Relaxed structures from a DFT study of Y on N's site in free-standing monolayer h-BN

They can include metastable forms and reference structures, such as a clean host or a free molecule. Learned potentials proposed many of the starting structures, and made any amorphous part.

A slab (B81N80Y, charge +1, net moment 1 μB), relaxed in HSE06:
162
Lattice="22.4557 0 0 -11.2278 19.4472 0 0 0 16" pbc="T T F"
Y -0.914 1.963 6.852
B 11.247 19.364 7.969
N -9.99 18.707 8.349
N 10 18.694 8.334
N 11.232 16.534 8.462
B 9.992 17.246 8.478
B 12.472 17.262 8.493
N 9.983 14.384 8.64
B 11.231 15.096 8.585
N 8.747 16.55 8.624
N 0.002 5.808 8.704
N 2.481 5.764 8.744
B -1.248 6.521 8.726
B 1.256 6.517 8.718
N -1.248 7.948 8.726
N 1.251 7.946 8.721
B 0.003 8.67 8.73
N 8.734 12.23 8.75
N 11.229 12.226 8.731
B 9.982 12.943 8.708
B 12.476 12.946 8.717
N 7.493 14.397 8.731
N 12.476 14.386 8.653
B 8.741 15.104 8.666
B 13.718 15.113 8.688
N -8.746 16.557 8.653
B 7.514 17.279 8.722
B -8.805 19.442 8.705
B 8.812 19.418 8.662
N 20.158 1.441 8.811
N -1.205 3.619 8.776
N 1.2 3.608 8.756
B -2.473 4.341 8.801
B 2.474 4.326 8.791
B 0.008 4.397 8.753
N -2.481 5.771 8.753
N 17.485 5.755 8.838
B -3.737 6.493 8.79
B 3.736 6.485 8.795
N -3.738 7.928 8.777
N 3.738 7.924 8.779
N 6.23 7.913 8.841
N 16.225 7.916 8.829
B -4.99 8.647 8.802
B 4.99 8.643 8.806
B 7.482 8.632 8.842
B 14.973 8.635 8.835
B -2.498 8.665 8.756
B 2.501 8.662 8.753
N -4.989 10.086 8.798
N -2.496 10.099 8.77
N 0.001 10.103 8.753
N 2.498 10.098 8.765
N 4.99 10.083 8.795
N 7.483 10.072 8.81
N 9.98 10.067 8.809
N 12.477 10.068 8.81
N 14.973 10.075 8.812
B -6.239 10.803 8.804
B -3.746 10.817 8.793
B -1.248 10.824 8.775
B 1.252 10.823 8.771
B 3.748 10.814 8.785
B 6.24 10.799 8.796
B 8.733 10.789 8.791
B 11.228 10.786 8.785
B 13.723 10.792 8.797
N -6.24 12.244 8.798
N 6.241 12.241 8.781
N 13.723 12.232 8.762
N -3.746 12.256 8.811
N -1.248 12.261 8.805
N 1.251 12.261 8.799
N 3.748 12.254 8.796
B -4.996 12.973 8.814
B -2.498 12.98 8.825
B 0.002 12.982 8.821
B 2.501 12.979 8.812
B 4.998 12.969 8.793
B 7.49 12.954 8.754
B 14.967 12.959 8.774
N -7.491 14.401 8.758
N -4.999 14.414 8.83
N 2.504 14.42 8.841
N 5.002 14.412 8.802
B -6.249 15.13 8.802
B 3.755 15.135 8.839
B 6.251 15.125 8.772
N -6.26 16.575 8.82
N 6.263 16.572 8.784
B -7.511 17.29 8.755
N -7.543 18.736 8.812
N 7.548 18.733 8.772
B 4.936 0 8.926
B 15.003 0.003 8.934
N 2.315 1.432 8.942
N 15.017 1.443 8.945
N 17.559 1.444 8.893
B 16.273 2.157 8.922
B 18.818 2.157 8.88
N 3.688 3.588 8.902
N 13.742 3.595 8.948
N 16.254 3.595 8.91
N 18.763 3.594 8.861
B 4.957 4.31 8.914
B 14.989 4.314 8.919
B 17.492 4.318 8.876
N 7.47 5.75 8.921
N 9.975 5.75 8.935
N 4.969 5.751 8.861
N 12.48 5.75 8.922
N 14.985 5.752 8.891
B 6.226 6.472 8.876
B 8.725 6.469 8.911
B 11.226 6.469 8.913
B 13.728 6.471 8.893
B 16.227 6.477 8.854
N 8.728 7.909 8.871
N 11.228 7.908 8.874
N 13.728 7.91 8.861
B 9.978 8.628 8.853
B 12.476 8.629 8.85
N -2.5 14.42 8.859
N 0.002 14.422 8.859
B -3.752 15.137 8.866
B -1.25 15.14 8.882
B 1.253 15.14 8.872
N -3.759 16.579 8.905
N -1.252 16.58 8.924
N 1.257 16.58 8.911
N 3.764 16.579 8.872
B -5.013 17.294 8.894
B -2.507 17.296 8.939
B 0.002 17.297 8.938
B 2.51 17.296 8.912
B 5.016 17.292 8.855
N -5.031 18.736 8.946
N 2.52 18.737 8.943
N 5.037 18.737 8.896
B 6.293 19.445 8.872
B 7.454 0.002 8.979
B 9.971 0.003 8.985
B 12.487 0.003 8.967
N 4.901 1.441 8.967
N 7.442 1.442 8.996
N 9.968 1.443 8.997
N 12.491 1.443 8.978
B 3.628 2.145 8.951
B 1.033 2.18 8.987
B 6.179 2.153 8.982
B 8.707 2.155 8.996
B 11.227 2.156 8.987
B 13.748 2.157 8.961
N 6.2 3.593 8.965
N 8.714 3.594 8.982
N 11.228 3.595 8.974
B 7.462 4.31 8.96
B 9.972 4.311 8.967
B 12.481 4.312 8.951
N -2.515 18.736 8.975
N 0.002 18.737 8.969
B -0.962 2.198 9.148

A slab (B81N80Y, charge +1, net moment 1 μB), relaxed in HSE06:
162
Lattice="22.4557 0 0 -11.2278 19.4472 0 0 0 16" pbc="T T F"
Y -0.489 1.609 6.74
B 1.392 2.238 8.128
N 2.539 1.472 8.54
N 1.305 3.627 8.55
B 2.493 0.043 8.706
B 22.37 0.022 8.677
B 0.056 4.303 8.716
B 3.776 2.181 8.783
N -1.202 3.51 8.765
N 3.776 3.619 8.82
B 2.54 4.344 8.781
N 0.016 5.731 8.849
N -10.026 18.802 8.772
B 4.988 0.014 8.933
N 5.002 1.453 8.934
B 21.204 2.07 8.946
B 19.977 4.285 8.871
N -2.475 5.72 8.88
N 2.516 5.77 8.917
B -3.731 6.462 8.935
B -1.232 6.461 8.896
B 1.265 6.477 8.913
N -1.24 7.898 8.948
N -8.757 16.604 8.937
B -10.003 17.332 8.91
B -7.498 17.311 8.934
N 9.943 18.72 8.933
N -7.504 18.754 8.861
N 19.948 1.416 9.002
B 6.251 2.171 9.026
B 18.686 2.153 9.038
N 6.254 3.61 9.033
N 18.726 3.581 8.959
B 5.017 4.336 8.963
B 17.466 4.316 9.003
N 17.476 5.749 8.972
N 5.007 5.772 9.017
B 3.763 6.492 9.001
B 16.223 6.479 9.008
N -3.733 7.902 8.952
N 1.253 7.912 8.983
N 16.225 7.917 8.996
B -4.984 8.635 8.978
B -2.489 8.629 8.965
B 0.005 8.632 8.99
B 2.501 8.64 9.046
B 14.975 8.645 9.02
N -4.988 10.077 8.988
N -2.494 10.07 8.999
N -0.001 10.071 9.04
N 14.973 10.086 9.011
B -6.236 10.806 9.001
B -3.742 10.799 9.005
B -1.248 10.796 9.041
B 13.726 10.81 9.031
N -3.747 12.241 9.031
N -6.242 12.25 9.007
N 13.722 12.254 9.023
B -7.489 12.977 9.01
B -4.994 12.969 9.024
B 12.475 12.975 9.043
N -7.498 14.425 8.999
N -5.001 14.412 9.035
N 12.47 14.422 9.021
B -6.247 15.139 9.01
B 11.224 15.136 9.043
B -8.744 15.151 8.988
N -6.254 16.584 8.993
N 11.217 16.587 8.984
B -4.999 17.296 9.029
B 9.962 17.272 9.03
N -4.999 18.737 9.017
B 7.482 0.006 9.083
N 7.489 1.446 9.092
N 17.457 1.433 9.122
B 8.738 2.166 9.136
B 16.205 2.159 9.13
N 8.742 3.606 9.132
N 13.728 3.601 9.138
N 16.224 3.596 9.073
B 7.5 4.33 9.092
B 9.988 4.327 9.142
B 12.479 4.325 9.137
B 14.971 4.322 9.09
N 7.498 5.769 9.098
N 9.99 5.767 9.126
N 12.483 5.765 9.107
N 14.978 5.76 9.054
B 6.254 6.492 9.077
B 8.744 6.49 9.117
B 11.236 6.488 9.112
B 13.728 6.485 9.072
N 3.751 7.927 9.055
N 6.247 7.93 9.105
N 8.742 7.929 9.119
N 11.236 7.928 9.098
N 13.73 7.925 9.052
B 5 8.648 9.102
B 7.495 8.649 9.125
B 9.989 8.649 9.111
B 12.482 8.648 9.07
N 2.495 10.078 9.097
N 4.993 10.085 9.139
N 7.491 10.089 9.144
N 9.987 10.09 9.11
N 12.48 10.09 9.058
B 1.246 10.797 9.094
B 3.743 10.8 9.144
B 8.738 10.808 9.137
B 11.233 10.81 9.084
N -1.253 12.236 9.082
N 1.242 12.236 9.142
N 11.23 12.254 9.079
B -2.5 12.962 9.072
B -0.006 12.959 9.133
B 9.982 12.969 9.117
N -2.504 14.404 9.1
N 9.979 14.414 9.109
B -3.751 15.129 9.072
B -1.256 15.123 9.147
N -3.754 16.571 9.079
N 8.721 16.562 9.139
B -2.504 17.288 9.127
N -2.502 18.73 9.134
B 8.692 19.407 9.051
B 9.975 0.001 9.176
B 12.466 -0.001 9.222
N 9.981 1.443 9.173
N 12.474 1.441 9.203
N 14.966 1.438 9.186
B 11.227 2.164 9.182
B 13.717 2.162 9.179
N 11.234 3.604 9.159
B 6.241 10.804 9.162
N 3.738 12.239 9.188
N 6.237 12.244 9.194
N 8.736 12.249 9.151
B 2.489 12.958 9.188
B 4.986 12.958 9.212
B 7.484 12.961 9.187
N -0.008 14.4 9.17
N 2.487 14.399 9.224
N 4.983 14.399 9.242
N 7.481 14.403 9.204
B 1.238 15.12 9.212
B 3.733 15.117 9.247
B 6.229 15.114 9.233
B 8.726 15.117 9.157
N -1.257 16.565 9.165
N 1.238 16.562 9.23
N 6.226 16.557 9.237
B -0.01 17.284 9.205
B 2.483 17.281 9.25
B 7.467 17.266 9.186
N -0.007 18.726 9.209
N 2.487 18.724 9.243
N 4.978 18.722 9.234
N 7.463 18.713 9.161
B 3.728 19.444 9.227
B 6.214 19.437 9.184
N 3.733 16.56 9.26
B 4.976 17.277 9.251

A slab (B81N80Y, charge +1, net moment 3 μB), relaxed in HSE06:
162
Lattice="22.4557 0 0 -11.2278 19.4472 0 0 0 16" pbc="T T F"
Y -0.856 1.935 6.821
B 22.447 0.011 8.343
B 1.234 2.163 8.342
B 2.493 0.001 8.434
N 2.467 1.444 8.431
N -9.997 18.75 8.433
B 4.987 0.003 8.507
N 4.977 1.444 8.518
B 3.734 2.164 8.51
B 6.234 2.162 8.549
N -8.742 16.576 8.522
N -6.244 16.57 8.535
B -7.489 17.288 8.509
B -4.993 17.288 8.549
B 12.468 17.293 8.514
N -7.496 18.733 8.476
N -4.997 18.731 8.534
B 7.483 0.002 8.562
B 9.979 0.001 8.618
N 7.479 1.442 8.56
N 9.979 1.442 8.605
B 8.731 2.162 8.584
B 11.227 2.161 8.623
N 1.237 3.592 8.557
N 3.737 3.601 8.554
N 6.234 3.602 8.569
N 8.731 3.602 8.587
N 11.229 3.601 8.613
N 13.726 3.601 8.642
B 2.502 4.322 8.602
B 4.993 4.323 8.587
B 7.486 4.323 8.588
B 9.981 4.322 8.602
B 12.475 4.322 8.624
N 4.989 5.76 8.632
N 7.485 5.762 8.609
N 9.981 5.762 8.606
N 12.477 5.761 8.616
N 14.973 5.76 8.64
B 6.24 6.483 8.637
B 8.734 6.483 8.614
B 11.228 6.483 8.611
B 13.722 6.483 8.624
N 8.733 7.922 8.63
N 11.229 7.922 8.613
N 13.724 7.922 8.616
N 16.22 7.92 8.642
B 9.981 8.643 8.624
B 12.476 8.643 8.612
B 14.97 8.643 8.624
N -4.99 10.081 8.65
N 9.981 10.084 8.631
N 12.476 10.084 8.607
N 14.971 10.083 8.612
B -6.238 10.804 8.622
B 11.228 10.803 8.617
B 13.723 10.804 8.602
N -6.239 12.245 8.604
N 11.228 12.245 8.613
N 13.722 12.246 8.589
B -7.487 12.966 8.584
B -4.992 12.966 8.617
B 9.981 12.962 8.641
B 12.475 12.964 8.592
N -7.49 14.41 8.562
N -4.993 14.407 8.593
N 9.981 14.407 8.637
N 12.473 14.408 8.574
B -8.736 15.129 8.553
B -6.24 15.127 8.562
B -3.745 15.127 8.611
B 11.228 15.123 8.592
N -3.747 16.569 8.586
N 11.226 16.572 8.559
B -2.497 17.288 8.611
B 9.983 17.28 8.605
N -2.498 18.729 8.593
N 9.983 18.741 8.558
B 12.475 0.001 8.671
B 14.97 0 8.705
N 12.478 1.441 8.65
N 14.978 1.441 8.681
N 17.482 1.44 8.68
N 20.005 1.439 8.706
B 13.724 2.161 8.66
B 16.22 2.162 8.678
B 18.718 2.161 8.691
N -1.224 3.564 8.707
N 16.224 3.6 8.666
N 18.722 3.596 8.69
B -2.493 4.317 8.692
B 0.014 4.333 8.681
B 14.969 4.322 8.651
B 17.463 4.323 8.678
N -2.486 5.748 8.683
N 0.003 5.758 8.712
N 2.494 5.756 8.671
N 17.47 5.758 8.667
B -3.742 6.48 8.68
B -1.245 6.485 8.718
B 1.255 6.486 8.71
B 3.747 6.483 8.674
B 16.217 6.483 8.651
N -3.74 7.916 8.683
N -1.246 7.917 8.73
N 1.249 7.92 8.737
N 3.743 7.92 8.711
N 6.238 7.922 8.667
B -4.99 8.642 8.66
B -2.495 8.643 8.709
B 0.002 8.644 8.744
B 2.499 8.644 8.738
B 4.993 8.643 8.704
B 7.487 8.643 8.659
N -2.495 10.081 8.706
N 0 10.081 8.75
N 4.991 10.082 8.728
N 7.486 10.083 8.679
B -3.744 10.804 8.671
B -1.248 10.804 8.727
B 6.24 10.803 8.713
B 8.734 10.803 8.661
N -3.744 12.244 8.654
N -1.249 12.244 8.717
N 6.24 12.244 8.728
N 8.734 12.245 8.67
B -2.496 12.965 8.677
B -0.001 12.965 8.734
B 4.991 12.963 8.75
B 7.487 12.962 8.705
N -2.497 14.406 8.654
N -0.001 14.406 8.718
N 7.488 14.406 8.711
B -1.249 15.126 8.677
B 1.247 15.126 8.732
B 6.239 15.122 8.735
B 8.735 15.122 8.677
N -1.249 16.568 8.654
N 1.248 16.568 8.714
N 3.745 16.567 8.743
N 6.241 16.566 8.731
N 8.737 16.57 8.672
B -0.001 17.287 8.676
B 2.495 17.287 8.723
B 4.99 17.284 8.737
B 7.485 17.278 8.706
N 0 18.728 8.655
N 2.498 18.729 8.702
N 4.995 18.729 8.723
N 7.49 18.726 8.708
B 6.237 19.443 8.713
B 8.73 19.429 8.679
N 2.496 10.082 8.756
B 1.249 10.804 8.758
B 3.745 10.804 8.751
N 1.247 12.244 8.757
N 3.744 12.244 8.76
B 2.496 12.965 8.76
N 2.496 14.406 8.754
N 4.992 14.405 8.752
B 3.743 15.124 8.753
B -1.236 2.154 9.179

A slab (B81N80Y, net moment 2 μB), relaxed in HSE06:
162
Lattice="22.4557 0 0 -11.2278 19.4472 0 0 0 16" pbc="T T F"
Y -0.951 1.915 6.793
B 11.223 19.377 8.069
N -9.999 18.71 8.458
N 9.998 18.689 8.496
N 11.229 16.533 8.572
B 9.99 17.255 8.619
B 12.466 17.274 8.593
N 12.476 14.385 8.733
B 11.23 15.102 8.682
N -8.747 16.558 8.744
B 2.408 0.003 8.81
N 11.229 12.225 8.813
N 13.724 12.231 8.836
B 9.982 12.946 8.812
B 12.476 12.947 8.792
N -7.492 14.402 8.844
N 9.982 14.384 8.754
B 8.74 15.109 8.802
B 13.716 15.118 8.771
N 8.746 16.548 8.776
B 8.814 19.426 8.805
N -1.198 3.618 8.919
B -2.456 4.328 8.946
N -2.476 5.77 8.924
N 0.003 5.815 8.933
B -3.728 6.486 8.945
B -1.244 6.517 8.927
N -3.735 7.927 8.941
N 13.73 7.907 8.942
N 16.228 7.913 8.944
N -1.247 7.951 8.939
B -4.985 8.644 8.941
B 12.478 8.626 8.926
B 14.977 8.632 8.929
B -2.495 8.663 8.946
N -4.988 10.085 8.937
N 9.98 10.066 8.905
N 12.478 10.066 8.882
N 14.974 10.073 8.902
B -6.238 10.802 8.914
B 8.733 10.789 8.911
B 11.229 10.786 8.865
B 13.725 10.791 8.872
N -6.239 12.244 8.904
N 6.241 12.241 8.946
N 8.734 12.229 8.872
B -4.997 12.974 8.94
B 7.49 12.956 8.898
B 14.967 12.961 8.86
N -5.001 14.415 8.95
N 7.492 14.396 8.878
B -6.252 15.133 8.903
B 6.252 15.127 8.926
N -6.262 16.575 8.92
N 6.262 16.57 8.935
B -7.516 17.295 8.851
B 7.516 17.284 8.872
N -7.548 18.738 8.913
N 7.545 18.73 8.922
B 4.927 0.001 9.034
N 17.563 1.441 9.026
N 20.161 1.434 8.971
B 18.84 2.147 9.013
B 16.285 2.152 9.04
N 1.204 3.624 9.018
N 13.744 3.593 9.045
N 16.259 3.591 9.027
N 18.77 3.59 9.002
B 2.462 4.325 9.045
B 12.485 4.308 9.042
B 14.997 4.308 9.022
B 17.506 4.309 9.003
B 0.009 4.393 8.953
N 9.976 5.748 9.037
N 12.482 5.748 9.008
N 14.988 5.749 8.991
N 2.481 5.771 9.015
N 17.49 5.752 8.971
B 1.253 6.517 8.974
B 3.731 6.485 9.041
B 8.724 6.467 9.035
B 11.228 6.466 9.001
B 13.733 6.467 8.98
B 16.235 6.471 8.969
N 3.738 7.928 9.024
N 6.23 7.913 9.027
N 8.728 7.907 8.993
N 11.229 7.906 8.957
N 1.25 7.952 8.978
B 4.988 8.643 9.019
B 7.481 8.631 8.993
B 9.979 8.626 8.951
B 0.002 8.67 8.965
B 2.499 8.662 9.004
N -2.496 10.101 8.962
N 0.001 10.107 8.984
N 2.498 10.101 9.006
N 4.99 10.085 8.999
N 7.484 10.072 8.957
B -3.745 10.816 8.955
B -1.248 10.824 8.983
B 1.251 10.824 9.002
B 3.747 10.815 9.002
B 6.239 10.8 8.968
N -3.747 12.257 8.967
N -1.249 12.263 9.003
N 1.25 12.263 9.015
N 3.748 12.255 8.998
B -2.5 12.981 8.996
B 0.001 12.983 9.02
B 2.501 12.98 9.013
B 4.998 12.971 8.972
N -2.502 14.421 9.016
N 0 14.423 9.038
N 2.503 14.42 9.022
N 5.001 14.412 8.969
B -3.755 15.139 8.998
B -1.252 15.141 9.041
B 1.252 15.14 9.041
B 3.755 15.137 9.005
N -3.761 16.579 9.026
N 3.762 16.578 9.021
B -5.018 17.296 9.002
B 5.017 17.293 8.997
N 5.035 18.735 9.029
B 6.298 19.445 9.005
B 7.449 0.002 9.09
B 9.969 0.003 9.096
B 12.487 0.003 9.08
B 15.006 0.002 9.054
N 2.306 1.432 9.069
N 4.896 1.44 9.095
N 7.439 1.441 9.112
N 9.967 1.442 9.102
N 12.491 1.442 9.081
N 15.019 1.442 9.058
B 3.61 2.143 9.103
B 0.996 2.179 9.133
B 6.17 2.15 9.114
B 8.703 2.153 9.107
B 11.228 2.154 9.086
B 13.753 2.154 9.063
N 3.687 3.588 9.112
N 6.199 3.591 9.119
N 8.714 3.593 9.098
N 11.229 3.593 9.069
B 4.949 4.306 9.107
B 7.459 4.307 9.099
B 9.971 4.308 9.07
N 7.47 5.749 9.071
N 4.969 5.751 9.077
B 6.222 6.47 9.061
N -1.254 16.581 9.063
N 1.255 16.581 9.058
B -2.51 17.297 9.063
B 0 17.297 9.072
B 2.51 17.296 9.05
N -5.034 18.736 9.054
N -2.517 18.736 9.089
N 0.001 18.737 9.087
N 2.518 18.736 9.066
B -0.931 2.175 9.207

A slab (B81N80Y, net moment 2 μB), relaxed in HSE06:
162
Lattice="22.4557 0 0 -11.2278 19.4472 0 0 0 16" pbc="T T F"
N 9.981 1.441 6.647
N 12.475 1.439 6.644
B 8.735 2.163 6.648
B 11.229 2.162 6.642
N 8.74 3.604 6.637
N 11.234 3.603 6.641
B 9.987 4.324 6.639
N 9.988 5.766 6.649
N 2.487 18.723 6.65
N 4.978 18.72 6.648
B 3.733 19.444 6.647
B 7.48 0.004 6.705
B 9.976 0 6.668
B 12.469 -0.002 6.653
N 7.489 1.444 6.673
N 14.968 1.437 6.654
N 17.459 1.432 6.709
B 6.244 2.167 6.706
B 13.722 2.16 6.652
B 16.216 2.156 6.69
N 6.249 3.607 6.689
N 13.729 3.6 6.666
N 16.226 3.596 6.721
B 5.004 4.33 6.748
B 7.494 4.326 6.653
B 12.481 4.322 6.659
B 14.978 4.319 6.701
N 5.001 5.77 6.702
N 7.494 5.767 6.65
N 12.483 5.764 6.676
N 14.979 5.759 6.724
B 3.751 6.485 6.728
B 6.246 6.488 6.667
B 8.74 6.487 6.652
B 11.235 6.485 6.67
B 13.731 6.482 6.708
N 3.747 7.925 6.703
N 6.244 7.928 6.664
N 8.74 7.928 6.665
N 11.235 7.927 6.691
N 13.73 7.924 6.73
B 2.496 8.637 6.733
B 4.994 8.645 6.68
B 7.491 8.647 6.667
B 9.987 8.648 6.686
B 12.482 8.647 6.72
N 2.494 10.079 6.721
N 4.991 10.085 6.679
N 7.489 10.088 6.677
N 9.985 10.089 6.706
N 12.48 10.089 6.742
B 1.245 10.797 6.743
B 3.741 10.8 6.694
B 6.239 10.804 6.676
B 8.736 10.808 6.696
B 11.232 10.811 6.734
N 1.243 12.239 6.732
N 3.738 12.241 6.686
N 6.236 12.244 6.676
N 8.735 12.249 6.706
B -0.005 12.96 6.748
B 2.489 12.959 6.701
B 4.986 12.96 6.673
B 7.484 12.964 6.688
B 9.981 12.972 6.738
N -0.007 14.401 6.734
N 2.488 14.4 6.688
N 4.983 14.4 6.663
N 7.481 14.404 6.685
B -1.255 15.124 6.742
B 1.24 15.121 6.702
B 3.735 15.12 6.666
B 6.23 15.119 6.666
B 8.727 15.125 6.72
N -1.255 16.565 6.72
N 1.239 16.562 6.685
N 3.733 16.56 6.655
N 6.226 16.558 6.659
N 8.722 16.564 6.731
B -2.503 17.288 6.724
B -0.008 17.284 6.691
B 2.486 17.282 6.662
B 4.979 17.28 6.65
B 7.471 17.275 6.697
N -2.5 18.728 6.694
N -0.006 18.725 6.669
N 7.464 18.714 6.718
B 6.222 19.44 6.685
B 4.983 0.013 6.813
N 4.999 1.45 6.78
B 18.706 2.147 6.816
B 17.478 4.31 6.787
N 17.477 5.75 6.796
N 2.508 5.766 6.798
B -3.725 6.46 6.829
B 1.255 6.47 6.832
B 16.229 6.476 6.763
N -3.733 7.905 6.815
N -1.241 7.904 6.825
N 1.25 7.913 6.781
N 16.225 7.917 6.774
B -4.981 8.634 6.796
B -2.488 8.629 6.815
B 0.003 8.631 6.795
B 14.978 8.643 6.759
N -4.988 10.078 6.798
N -2.494 10.073 6.802
N -0.001 10.075 6.776
N 14.974 10.085 6.775
B -6.235 10.805 6.791
B -3.741 10.799 6.8
B -1.248 10.796 6.786
B 13.726 10.81 6.768
N -6.241 12.249 6.799
N -3.746 12.242 6.796
N -1.252 12.239 6.776
N 11.229 12.253 6.755
N 13.722 12.253 6.788
B -7.489 12.977 6.802
B -4.994 12.969 6.798
B -2.499 12.963 6.782
B 12.475 12.977 6.786
N -7.496 14.422 6.819
N -4.999 14.411 6.796
N -2.502 14.405 6.769
N 9.979 14.414 6.756
N 12.47 14.421 6.818
B -6.247 15.139 6.81
B -3.75 15.129 6.775
B 11.224 15.142 6.813
B -8.744 15.152 6.839
N -6.251 16.581 6.814
N -3.752 16.57 6.758
B -4.999 17.295 6.776
B 9.965 17.287 6.834
N -4.998 18.734 6.757
N 19.939 1.414 6.931
B 3.762 2.176 6.921
N 3.768 3.616 6.876
N 18.726 3.584 6.854
B -2.464 4.279 6.93
B 2.518 4.331 6.929
N -2.477 5.728 6.88
N 0.012 5.737 6.912
B -1.233 6.459 6.872
N -8.753 16.599 6.885
N 11.219 16.586 6.874
B -10.002 17.334 6.939
B -7.499 17.31 6.865
N 9.947 18.722 6.94
N -7.501 18.75 6.901
B 8.697 19.426 6.855
B 2.49 0.043 7.066
N -1.213 3.537 7.081
B 0.034 4.295 7.071
N -10.018 18.79 7.084
N 2.538 1.472 7.174
N 1.296 3.622 7.179
B 22.369 0.025 7.255
B 21.185 2.073 7.25
B 1.398 2.246 7.661
Y -0.114 1.378 9.363

A slab (B81N80Y), relaxed in HSE06:
162
Lattice="22.4557 0 0 -11.2278 19.4472 0 0 0 16" pbc="T T F"
B -0.869 2.18 6.845
B 0.933 2.157 7.005
B 7.449 0.002 7.118
B 9.97 0.003 7.119
B 12.49 0.004 7.132
N 2.299 1.424 7.089
N 4.891 1.438 7.111
N 7.436 1.441 7.1
N 9.966 1.442 7.102
N 12.493 1.443 7.111
N 15.023 1.444 7.125
B 3.591 2.133 7.12
B 6.162 2.148 7.112
B 18.858 2.15 7.149
B 8.7 2.153 7.105
B 11.228 2.155 7.107
B 13.755 2.155 7.113
B 16.292 2.154 7.127
N 6.189 3.59 7.144
N 8.708 3.593 7.124
N 11.227 3.594 7.118
N 13.745 3.595 7.116
N 16.262 3.594 7.116
N 18.774 3.594 7.123
B 9.967 4.308 7.137
B 12.484 4.309 7.129
B 14.999 4.31 7.125
B 17.511 4.311 7.13
N -5.032 18.735 7.146
N -2.515 18.737 7.128
N 0.003 18.738 7.137
B 4.927 0 7.157
B 15.011 0.004 7.156
B 17.535 0.003 7.213
N 17.572 1.445 7.16
N 20.179 1.445 7.232
N -1.192 3.625 7.202
N 3.67 3.582 7.211
B -2.449 4.331 7.199
B 4.934 4.299 7.212
B 7.45 4.305 7.157
N 7.463 5.746 7.212
N 9.971 5.748 7.178
N 12.48 5.749 7.161
N 14.988 5.751 7.155
N 17.491 5.754 7.177
B -3.726 6.487 7.243
B 8.718 6.465 7.218
B 11.225 6.466 7.192
B 13.732 6.468 7.178
B 16.236 6.473 7.183
N 11.226 7.906 7.242
N 13.728 7.909 7.223
N 16.228 7.915 7.227
B 14.976 8.633 7.243
B -3.752 15.139 7.245
B -1.249 15.142 7.235
N -3.758 16.579 7.204
N -1.25 16.581 7.19
N 1.258 16.582 7.207
N 3.766 16.581 7.245
B -5.016 17.296 7.208
B -2.508 17.297 7.17
B 0.003 17.298 7.175
B 2.514 17.298 7.201
N 2.522 18.738 7.158
N 5.041 18.739 7.2
N 4.959 5.744 7.296
N -2.475 5.773 7.282
B 6.213 6.464 7.275
N -3.735 7.929 7.279
N 6.225 7.908 7.32
N 8.724 7.906 7.269
B -4.985 8.645 7.261
B 7.476 8.628 7.31
B 9.975 8.625 7.279
B 12.476 8.627 7.257
B -2.496 8.665 7.327
N -4.988 10.087 7.283
N -2.496 10.103 7.325
N 7.481 10.07 7.344
N 9.978 10.066 7.331
N 12.477 10.067 7.31
N 14.974 10.074 7.283
B -6.238 10.803 7.29
B -3.745 10.818 7.299
B -1.248 10.825 7.34
B 11.228 10.787 7.349
B 13.724 10.792 7.317
N -6.239 12.244 7.309
N -3.745 12.258 7.293
N -1.247 12.264 7.312
N 1.252 12.264 7.338
B -4.995 12.975 7.294
B -2.498 12.982 7.286
B 0.003 12.984 7.305
B 2.502 12.981 7.327
B 4.998 12.972 7.349
B 14.968 12.962 7.344
N -4.998 14.415 7.281
N -2.499 14.422 7.255
N 0.003 14.424 7.264
N 2.505 14.422 7.289
N 5.003 14.414 7.329
B -6.25 15.134 7.31
B 1.255 15.142 7.252
B 3.758 15.139 7.287
N -6.26 16.575 7.286
N 6.267 16.576 7.328
B -7.514 17.296 7.345
B 5.022 17.297 7.255
N -7.545 18.735 7.271
N 7.554 18.739 7.322
B 2.411 0.007 7.361
N 1.173 3.588 7.407
B 2.442 4.301 7.374
B -0.003 4.394 7.377
N -0.003 5.818 7.443
N 2.47 5.753 7.446
B -1.246 6.519 7.366
B 3.72 6.472 7.383
N 1.248 7.949 7.448
N 3.732 7.919 7.399
N -1.249 7.954 7.378
B 4.982 8.636 7.363
B 0.001 8.669 7.407
B 2.496 8.659 7.419
N 0.001 10.108 7.381
N 2.497 10.099 7.396
N 4.988 10.081 7.369
B 1.251 10.824 7.375
B 3.746 10.813 7.373
B 6.237 10.798 7.36
B 8.731 10.789 7.356
N 6.241 12.241 7.367
N 8.734 12.23 7.395
N 11.229 12.226 7.409
N 13.724 12.232 7.362
N 3.748 12.255 7.351
B 9.983 12.948 7.432
B 12.476 12.95 7.417
B 7.49 12.958 7.388
N -7.491 14.402 7.362
N 7.495 14.4 7.4
B 6.255 15.132 7.353
B 13.717 15.12 7.435
B 7.523 17.292 7.38
B 8.828 19.443 7.417
B 1.246 6.512 7.458
N 9.985 14.386 7.492
N 12.477 14.387 7.481
B 8.744 15.115 7.457
B 11.233 15.106 7.546
N -8.745 16.559 7.459
N 8.752 16.555 7.476
B 10 17.268 7.61
B 12.47 17.28 7.616
N 11.235 16.538 7.655
N -9.992 18.716 7.741
N 10.013 18.702 7.721
B 11.242 19.406 8.118
Y -0.776 2.167 9.155
